Relaxed point defects in Ba4Ti3O10 (Fmm2)

Each is one defect in a periodic cell, named by the atoms that it adds and removes. Nearby atoms may have rearranged, and its site needn't be the most stable one. Unless it was free, the lattice is the bulk crystal's, which may come from another functional.

Ti in place of one O atom (Ba20O49Ti16, charge +4, atomic moments summing to 1.8 μB), loosely relaxed in r2SCAN:
85
Lattice="8.5529 0 2.8616 -2.851 0 8.5847 -2.851 -14.5815 0" pbc="T T T"
O -1.353 -10.578 1.448
O 1.49 -10.582 1.472
O 1.416 -4.03 1.525
O 4.285 -0.047 1.525
O -2.787 -12.713 2.742
Ti 0.005 -4.111 2.817
Ti 5.722 -4.115 2.817
Ti 5.618 -0.16 2.799
Ba 0.061 -12.54 2.905
Ti 2.829 -10.484 2.854
Ba 0.035 -8.678 2.914
Ba 5.746 -8.706 2.901
O 2.924 -8.637 2.935
O 0.007 -5.969 2.93
O 5.731 -5.98 2.934
Ba 2.872 -5.92 2.882
Ba 2.869 -2.103 2.89
O 5.725 -1.985 2.945
O 0.067 -1.925 2.859
O 2.973 -12.64 2.974
Ti -2.765 -10.471 2.951
Ti -0.143 -0.122 3.164
O 1.467 -0.011 4.234
Ti 4.324 -12.646 4.307
O 4.333 -10.733 4.328
O -1.417 -10.592 4.31
O 1.463 -10.597 4.317
O 4.384 -14.555 4.368
O -1.422 -3.999 4.368
O 1.451 -4.021 4.373
O 4.266 -4.026 4.372
O 7.163 -4.017 4.387
O -1.412 -0.052 4.4
O 4.306 -0.013 4.353
Ti 2.865 -0.081 5.614
Ba -2.787 -12.539 5.712
Ba 2.867 -8.711 5.749
O 0 -8.63 5.736
O 5.721 -8.633 5.722
Ba 5.705 -5.912 5.745
Ti 2.85 -4.084 5.668
Ba 5.678 -2.061 5.745
O 2.858 -1.977 5.738
O -0.064 -12.653 5.772
Ti -0.015 -10.506 5.777
Ba -2.823 -8.664 5.761
O 2.854 -5.962 5.793
O -2.827 -5.947 5.79
Ba 0.012 -5.914 5.754
Ba -0.003 -2.106 5.777
Ba 2.425 -12.581 6.176
O 4.32 -10.605 7.142
O -4.176 -10.511 7.139
O 1.487 -0.08 7.119
O -1.395 -10.58 7.202
O 1.407 -10.52 7.23
O 1.416 -3.999 7.246
O 4.318 -4.01 7.231
O -1.378 -4.007 7.251
O -1.336 -0.094 7.292
O 4.285 -0.094 7.276
Ti 0.216 -0.076 8.372
Ti 5.713 -4.069 8.531
O 2.885 -12.668 8.626
Ti -2.774 -10.453 8.632
Ti 2.871 -10.461 8.618
Ba 0.05 -8.661 8.612
O -2.771 -8.609 8.646
O 2.903 -8.606 8.594
Ba -2.825 -5.907 8.595
Ba 2.868 -5.907 8.594
Ti 0.004 -4.071 8.555
Ba -2.842 -2.061 8.611
Ba 2.868 -2.099 8.585
O -2.754 -12.757 8.689
Ba 0.003 -12.566 8.67
O 0.024 -5.95 8.662
O 0 -1.957 8.743
O 5.722 -2.005 8.67
Ti 5.555 -0.12 8.662
O 1.499 -10.569 10.047
O 1.477 -4.03 10.116
O 4.278 -4.013 10.11
O 4.288 -0.045 10.09
Ba 3.337 -12.538 11.048

Ti in place of one O atom (Ba20O49Ti16, charge +6), loosely relaxed in r2SCAN:
85
Lattice="8.5529 0 2.8616 -2.851 0 8.5847 -2.851 -14.5815 0" pbc="T T T"
O -1.534 -10.577 1.505
O 1.449 -10.564 1.526
O 1.33 -3.937 1.47
O 1.378 -0.016 1.532
O 4.326 0 1.555
Ba 6.01 -8.869 2.633
Ba 2.674 -5.699 2.697
O -2.946 -12.493 2.847
Ti 2.726 -10.717 2.794
Ti -0.037 -3.991 2.779
Ba 2.821 -1.956 2.825
Ti -0.023 -0.105 2.769
Ti 5.708 -0.007 2.797
Ba -0.02 -12.674 2.855
Ba 5.748 -12.704 2.862
Ba 0.036 -8.696 2.896
O -0.015 -5.913 2.926
Ti 5.645 -3.834 2.875
O -0.028 -1.983 2.929
O 5.698 -2.011 2.923
O 2.869 -12.558 3.011
Ti -2.701 -10.687 2.974
O 3.124 -8.558 3.249
O 5.306 -6.424 3.282
O -1.461 -10.529 4.283
Ti 4.222 -7.489 4.299
O 1.501 -10.586 4.39
O -1.455 -3.958 4.427
O 1.485 -4.024 4.395
O 4.28 -3.973 4.372
O 7.099 -4.024 4.375
O 1.442 -0.011 4.36
O 4.235 -0.03 4.388
O 7.134 -0.021 4.384
O 5.251 -8.642 5.374
O 3.207 -6.402 5.37
Ti -0.022 -14.553 5.619
Ba -2.854 -12.707 5.724
O -0.034 -12.616 5.723
Ba 0.011 -5.894 5.723
Ti 2.878 -3.836 5.658
Ba -0.014 -1.996 5.713
Ba 2.818 -12.711 5.778
Ti 0.03 -10.659 5.833
Ba -2.814 -8.682 5.758
O -0.088 -8.74 5.802
O -2.838 -5.943 5.827
O 2.845 -2.026 5.78
Ba 5.694 -1.971 5.766
Ba 5.851 -5.749 5.941
Ba 2.533 -8.82 6.089
O -4.174 -10.719 7.116
O 4.212 -10.616 7.142
O -1.415 -10.688 7.193
O 1.455 -4.107 7.177
O 4.259 -4.058 7.24
O -1.403 -3.987 7.215
O 1.413 -0.019 7.233
O 4.298 -0.018 7.245
O 1.329 -10.714 7.269
O -1.384 -0.017 7.251
O 7.087 -0.022 7.256
Ti 0.008 -4.025 8.445
Ti -2.778 -10.697 8.482
Ti 0.016 -0.073 8.485
Ti 5.689 -0.082 8.513
Ba 0.018 -12.7 8.602
Ti 2.947 -10.73 8.565
O -2.767 -8.747 8.601
Ba -2.861 -5.909 8.6
O -0.028 -5.928 8.609
Ti 5.695 -4.024 8.586
Ba -2.839 -2.001 8.575
O 0.042 -2.006 8.632
Ba 2.847 -2.001 8.585
O -2.819 -12.599 8.686
O 2.832 -12.613 8.665
O 2.821 -8.772 8.664
Ba 0.005 -8.699 8.684
Ba 2.845 -5.88 8.655
O 5.648 -2.003 8.687
O 1.472 -4.034 10.114
O 4.234 -0.007 10.139
O 4.2 -4.121 10.184
O 1.399 -10.612 10.296

Ti in place of one O atom (Ba20O49Ti16, charge -2), loosely relaxed in r2SCAN:
85
Lattice="8.5529 0 2.8616 -2.851 0 8.5847 -2.851 -14.5815 0" pbc="T T T"
O -1.378 -10.64 1.439
O 1.416 -10.632 1.458
O 1.444 -3.983 1.508
O 1.418 -0.019 1.51
O 4.296 -0.021 1.512
Ti 2.858 -14.578 2.805
Ba 5.709 -8.689 2.779
Ti 0.045 -3.987 2.828
Ti 5.702 -3.984 2.783
Ti 0.001 -0.006 2.811
O -2.852 -12.674 2.928
Ba 0.018 -12.612 2.888
O 2.829 -12.645 2.921
Ba 5.709 -12.613 2.879
Ti -2.853 -10.681 2.905
Ti 2.909 -10.599 2.903
Ba 0.136 -8.699 2.9
O 2.836 -8.625 2.888
O 0.064 -5.91 2.934
Ba 2.898 -5.902 2.904
O 5.712 -5.907 2.882
O 0.015 -1.995 2.934
Ba 2.862 -1.968 2.872
O 5.695 -1.993 2.925
O 4.228 -10.639 4.297
O 4.224 -3.948 4.341
O 7.191 -3.949 4.346
O -1.385 -10.635 4.391
O 1.406 -10.632 4.365
O -1.433 -3.957 4.402
O 1.429 -3.958 4.359
O -1.445 -0.022 4.379
O 1.449 -0.016 4.377
O 4.253 -0.023 4.388
O 7.146 -0.027 4.374
Ti -0.017 -14.576 5.675
Ba 2.835 -12.616 5.74
Ti -0.046 -10.598 5.735
Ba -0.051 -5.904 5.722
Ba 5.699 -5.592 5.737
Ti 2.801 -3.984 5.686
Ba -0.011 -1.969 5.746
Ba 5.698 -1.969 5.735
Ba -2.853 -12.611 5.77
O 0.011 -12.645 5.797
Ba 2.717 -8.697 5.764
O 0.014 -8.624 5.8
Ti 5.697 -8.524 5.774
O 2.79 -5.909 5.778
O 2.836 -1.993 5.803
Ba -2.848 -8.69 5.906
O -2.866 -5.907 5.86
O -4.263 -10.63 7.218
O -1.39 -10.635 7.194
O -1.413 -3.987 7.249
O 1.397 -3.986 7.216
O -1.395 -0.016 7.244
O 1.416 -0.019 7.237
O 4.31 -0.022 7.249
O 1.457 -10.633 7.25
O 4.236 -10.633 7.254
O 4.276 -3.957 7.259
Ti 2.85 -14.579 8.532
Ti 0 -0.002 8.543
O -2.837 -12.645 8.632
Ba -0.003 -12.606 8.608
Ti 2.867 -10.602 8.566
Ba -0.005 -8.741 8.624
O -2.819 -8.63 8.608
Ba 2.875 -5.909 8.557
Ti -0.001 -4.015 8.552
Ti 5.696 -3.986 8.593
Ba -2.843 -1.97 8.607
Ba 2.847 -1.967 8.589
O 2.848 -12.641 8.671
Ti -2.872 -10.602 8.671
O 2.817 -8.638 8.675
O 0.004 -5.958 8.654
Ba -2.87 -5.905 8.653
O 0.005 -2.004 8.651
O 5.705 -1.986 8.682
O 1.387 -10.636 10.098
O 1.455 -3.985 10.06
O 4.265 -3.957 10.092
O 4.256 -0.015 10.112

Ti in place of one O atom (Ba20O49Ti16, charge +3, atomic moments summing to 0.9 μB), loosely relaxed in r2SCAN:
85
Lattice="8.5529 0 2.8616 -2.851 0 8.5847 -2.851 -14.5815 0" pbc="T T T"
O 1.404 -14.537 1.527
O -1.383 -10.571 1.491
O 1.54 -10.624 1.51
O 1.4 -4.025 1.557
O -2.109 -13.882 1.706
Ba 5.775 -8.673 2.836
Ti -0.012 -4.098 2.843
Ti 5.706 -4.056 2.836
Ti 5.625 -0.08 2.814
Ba 0.028 -12.568 2.884
Ti 2.905 -10.609 2.857
Ti -2.751 -10.346 2.9
Ba 0.112 -8.703 2.9
Ba 2.87 -5.911 2.913
O 5.691 -5.949 2.945
O 0.01 -2.034 2.917
Ba 2.85 -2.043 2.909
O 5.676 -1.97 2.93
O 3.011 -8.719 3.014
O -0.012 -5.978 2.961
O 3.056 -12.683 3.069
Ti -0.073 -0.218 3.23
O -1.44 -10.607 4.276
O 1.477 -10.616 4.336
O 4.174 -0.007 4.347
O -1.473 -14.555 4.363
Ti 4.75 -13.011 4.37
O 4.507 -11.022 4.416
O -1.458 -4.003 4.416
O 1.423 -4.016 4.402
O 4.225 -4.003 4.4
O 7.134 -4.016 4.4
O -1.458 -0.072 4.484
O 6.874 -0.101 4.534
Ba -2.794 -12.522 5.715
Ba 2.84 -8.661 5.712
O 0.001 -8.622 5.711
O 5.7 -8.542 5.667
Ti 2.816 -4.045 5.689
Ti 2.902 -0.043 5.714
O -0.047 -12.62 5.8
Ti 0.023 -10.521 5.758
Ba -2.788 -8.634 5.768
O -2.864 -5.932 5.843
Ba -0.018 -5.897 5.78
O 2.821 -5.937 5.823
Ba 5.685 -5.866 5.764
Ba -0.026 -2.083 5.85
Ba 5.639 -2.07 5.777
O 2.807 -1.97 5.792
Ba 2.569 -12.561 5.952
O 4.316 -10.503 7.118
O -4.132 -10.434 7.096
O -1.365 -10.543 7.203
O 1.439 -10.507 7.174
O 1.428 -0.028 7.203
O 4.259 -0.043 7.238
O -1.42 -3.978 7.3
O 1.376 -3.981 7.287
O 4.282 -3.999 7.28
O -1.388 -0.001 7.255
Ti -2.729 -14.568 8.429
O 2.887 -12.549 8.508
Ti 2.899 -10.437 8.492
O -2.774 -12.601 8.61
Ba 0.042 -12.57 8.628
Ti -2.73 -10.497 8.596
Ba 0.059 -8.673 8.634
O 2.877 -8.56 8.575
Ba -2.858 -5.89 8.63
Ba 2.839 -5.874 8.616
Ti -0.027 -4.061 8.6
Ti 5.678 -4.05 8.576
Ba 2.83 -2.036 8.624
Ti 5.63 -0.099 8.625
O -2.745 -8.612 8.69
O -0.014 -5.94 8.69
Ba -2.863 -1.96 8.666
O 5.671 -1.979 8.702
O -0.06 -1.88 8.761
O 1.481 -10.552 10.039
O 1.431 -14.575 10.105
O 1.43 -3.999 10.134
O 4.246 -3.984 10.141
Ba 3.231 -12.366 10.905

Ti in place of one O atom (Ba20O49Ti16, charge +5, atomic moments summing to 0.9 μB), loosely relaxed in r2SCAN:
85
Lattice="8.5529 0 2.8616 -2.851 0 8.5847 -2.851 -14.5815 0" pbc="T T T"
O -1.55 -10.587 1.504
O 1.456 -10.557 1.52
O 1.337 -3.94 1.475
O 1.379 -0.025 1.532
O 1.477 -14.58 1.558
Ba 6.005 -8.88 2.628
Ba 2.675 -5.713 2.701
Ti 2.859 -14.568 2.8
Ti 2.733 -10.702 2.792
Ti -0.028 -3.983 2.786
Ba 2.825 -1.952 2.83
Ti -0.019 -0.085 2.77
Ba -0.019 -12.651 2.859
Ba 5.757 -12.696 2.857
O -2.934 -12.534 2.851
Ba 0.002 -8.724 2.891
O -0.013 -5.914 2.929
Ti 5.648 -3.833 2.88
O -0.026 -1.988 2.933
O 5.698 -2.013 2.924
O 2.899 -12.558 3.002
Ti -2.739 -10.707 3.005
O 3.178 -8.585 3.249
O 5.317 -6.417 3.288
O 1.521 -10.585 4.329
O -1.467 -10.543 4.293
Ti 4.248 -7.49 4.314
O -1.452 -3.955 4.432
O 1.486 -4.028 4.393
O 4.284 -3.976 4.377
O 7.104 -4.021 4.38
O 1.437 -0.014 4.358
O 4.24 -0.029 4.382
O 7.134 -0.025 4.385
O 5.295 -8.602 5.393
O 3.209 -6.415 5.371
Ti -0.024 -14.533 5.619
Ba -2.873 -12.685 5.733
O -0.03 -12.635 5.725
Ba 0.012 -5.899 5.728
Ti 2.878 -3.834 5.664
Ba -0.015 -1.991 5.716
Ba 2.805 -12.689 5.784
Ti -0.033 -10.635 5.845
Ba -2.847 -8.709 5.751
O -0.083 -8.707 5.794
O -2.838 -5.941 5.829
O 2.845 -2.032 5.779
Ba 5.695 -1.961 5.767
Ba 5.855 -5.745 5.95
Ba 2.546 -8.871 6.059
O -4.189 -10.72 7.107
O 4.243 -10.618 7.103
O -1.424 -10.68 7.188
O 1.457 -4.107 7.179
O 4.258 -4.057 7.239
O -1.403 -3.987 7.221
O 1.413 -0.028 7.23
O 4.293 -0.029 7.243
O 1.334 -10.713 7.28
O -1.382 -0.031 7.254
O 7.084 -0.031 7.255
Ti -2.799 -10.682 8.512
Ti 0.008 -4.014 8.454
Ti 0.019 -0.051 8.486
Ti 5.684 -0.062 8.509
Ba 0.01 -12.68 8.595
Ti 2.878 -10.718 8.604
O -2.775 -8.724 8.6
O 2.835 -8.74 8.643
Ba -2.862 -5.912 8.601
O -0.027 -5.927 8.616
Ti 5.697 -4.014 8.594
Ba -2.838 -1.995 8.579
O 0.048 -2.018 8.639
Ba 2.848 -1.998 8.591
O -2.821 -12.63 8.685
O 2.834 -12.646 8.66
Ba -0.004 -8.712 8.659
Ba 2.849 -5.886 8.651
O 5.645 -2.015 8.692
O 1.472 -4.039 10.123
O 4.234 -0.012 10.137
O 1.414 -10.618 10.224
O 4.201 -4.12 10.189

Ti in place of one Ba atom (Ba19O50Ti16, charge +2), relaxed in r2SCAN:
85
Lattice="8.5529 0 2.8616 -2.851 0 8.5847 -2.851 -14.5815 0" pbc="T T T"
O -1.605 -10.508 1.334
O 1.368 -10.475 1.433
O -1.438 -14.563 1.53
O 1.445 -14.566 1.518
O 1.413 -4.009 1.509
Ti -2.853 -10.542 2.77
Ti 0.009 -4.048 2.795
Ti 5.684 -4.032 2.798
Ti 0.004 -0.036 2.794
Ti 5.688 -0.041 2.779
Ba 5.682 -12.69 2.911
Ba 0.012 -12.624 2.907
O -2.858 -12.532 2.932
O 2.845 -12.503 2.882
Ba -0.057 -8.666 2.862
O 0.005 -5.951 2.916
Ba 2.897 -5.93 2.878
O 5.687 -5.883 2.931
O 0.012 -1.953 2.937
Ba 2.845 -1.998 2.874
O 5.691 -1.94 2.935
Ti 2.97 -10.528 2.972
O 2.712 -8.645 2.955
O -1.372 -10.58 4.328
O -4.296 -14.568 4.401
O -1.387 -14.554 4.399
O 4.307 -14.564 4.391
O 1.397 -14.546 4.39
O 1.413 -10.587 4.399
O 4.198 -10.569 4.432
O -1.438 -4.003 4.367
O 1.464 -4.005 4.376
O 4.254 -3.982 4.381
O 7.168 -3.982 4.374
Ti 0.005 -10.57 5.636
Ba -2.815 -12.632 5.707
Ba 2.852 -12.648 5.715
Ba -2.766 -8.658 5.702
Ba 2.859 -8.651 5.711
Ba 0.017 -5.892 5.726
Ba 5.707 -5.933 5.661
Ti 2.857 -4.041 5.666
Ba 0.017 -2.008 5.716
Ba 5.709 -1.998 5.712
Ti 2.855 -0.039 5.666
O 0.01 -8.631 5.802
O -2.837 -5.95 5.774
O 2.864 -5.945 5.81
O 2.851 -1.956 5.802
O 0 -12.53 5.854
O 5.669 -8.665 5.878
O -4.297 -10.655 7.229
O -1.398 -4.009 7.236
O 1.401 -4.005 7.246
O 4.313 -3.997 7.231
O -4.247 -14.56 7.251
O -1.451 -14.566 7.267
O 1.465 -14.58 7.259
O -1.5 -10.476 7.275
O 1.457 -10.474 7.335
O 4.22 -10.518 7.299
Ti 2.852 -10.753 8.508
O -3.519 -8.545 8.501
Ti -0.012 -4.075 8.523
Ti 5.712 -4.06 8.501
Ti -0.004 -0.107 8.52
Ti 5.712 -0.108 8.517
Ba 0.013 -12.65 8.61
Ti -2.722 -10.734 8.645
O -0.009 -5.979 8.644
Ba -2.925 -5.89 8.578
Ba 2.872 -5.872 8.648
Ba -2.865 -2.009 8.592
O -0.011 -1.968 8.648
Ba 2.851 -2.007 8.586
O 2.824 -12.554 8.652
O -2.835 -12.537 8.667
Ba 0.098 -8.686 8.701
O 5.718 -1.975 8.654
O 3.014 -8.518 9.266
O 1.398 -14.576 10.105
O 1.438 -3.984 10.085
O 4.256 -3.986 10.088
O 1.62 -10.435 10.303
Ti 3.401 -9.259 10.893

Ti in place of one Ba atom (Ba19O50Ti16, charge +1, atomic moments summing to 0.9 μB), loosely relaxed in r2SCAN:
85
Lattice="8.5529 0 2.8616 -2.851 0 8.5847 -2.851 -14.5815 0" pbc="T T T"
O -1.58 -10.52 1.379
O 1.378 -10.495 1.421
O -1.443 -14.566 1.53
O 1.445 -14.571 1.517
O 1.416 -4.009 1.51
Ti -2.85 -10.526 2.775
Ba -0.047 -8.674 2.838
Ti 0.011 -4.029 2.794
Ti 5.69 -4.024 2.804
Ti 0.001 -0.005 2.792
Ti 5.691 -0.012 2.779
O -2.862 -12.568 2.936
Ba 0.014 -12.606 2.892
Ba 5.693 -12.648 2.896
O 2.836 -12.546 2.899
Ti 2.966 -10.514 2.944
O 0.005 -5.947 2.922
Ba 2.896 -5.927 2.879
O 5.695 -5.892 2.935
O 0.011 -1.97 2.94
Ba 2.848 -1.991 2.873
O 5.693 -1.95 2.937
O 2.702 -8.643 2.955
O -1.377 -10.58 4.333
O -4.301 -14.574 4.403
O -1.388 -14.56 4.4
O 1.395 -14.559 4.393
O 4.309 -14.569 4.39
O 1.408 -10.588 4.391
O 4.206 -10.582 4.418
O -1.441 -4.003 4.374
O 1.464 -4.006 4.378
O 4.255 -3.988 4.384
O 7.166 -3.984 4.374
Ba -2.828 -12.618 5.721
Ba 2.846 -12.635 5.723
Ti 0.003 -10.563 5.656
Ba -2.799 -8.68 5.743
Ba 2.862 -8.659 5.719
Ba 0.017 -5.894 5.725
Ba 5.707 -5.932 5.674
Ti 2.857 -4.029 5.669
Ba 0.014 -2 5.717
Ba 5.708 -1.993 5.714
Ti 2.853 -0.02 5.664
O 0.002 -12.554 5.843
O 0.01 -8.628 5.794
O -2.837 -5.951 5.781
O 2.862 -5.946 5.808
O 2.848 -1.967 5.806
O 5.671 -8.657 5.88
O -4.287 -10.664 7.221
O -1.454 -10.51 7.247
O -1.4 -4.01 7.238
O 1.4 -4.005 7.247
O 4.312 -4.001 7.235
O -4.251 -14.564 7.252
O -1.454 -14.566 7.266
O 1.474 -10.477 7.317
O 4.225 -10.524 7.283
O 4.31 -0.002 7.26
Ti 2.868 -10.735 8.547
O -3.37 -8.607 8.534
Ti -0.014 -4.068 8.526
Ti 5.709 -4.058 8.51
Ti -0.007 -0.083 8.52
Ti 5.703 -0.095 8.519
Ba 0.007 -12.627 8.613
O 2.821 -12.561 8.645
Ti -2.747 -10.693 8.602
O -0.004 -5.972 8.65
Ba -2.918 -5.917 8.588
Ba 2.869 -5.886 8.646
Ba -2.865 -2.001 8.597
Ba 2.847 -2.001 8.59
O -2.844 -12.544 8.665
Ba 0.088 -8.69 8.69
O -0.012 -1.967 8.651
O 5.713 -1.975 8.659
O 2.976 -8.528 9.204
O 1.4 -14.576 10.105
O 1.443 -3.99 10.09
O 4.258 -3.992 10.092
O 1.546 -10.482 10.235
Ti 3.365 -9.153 10.923
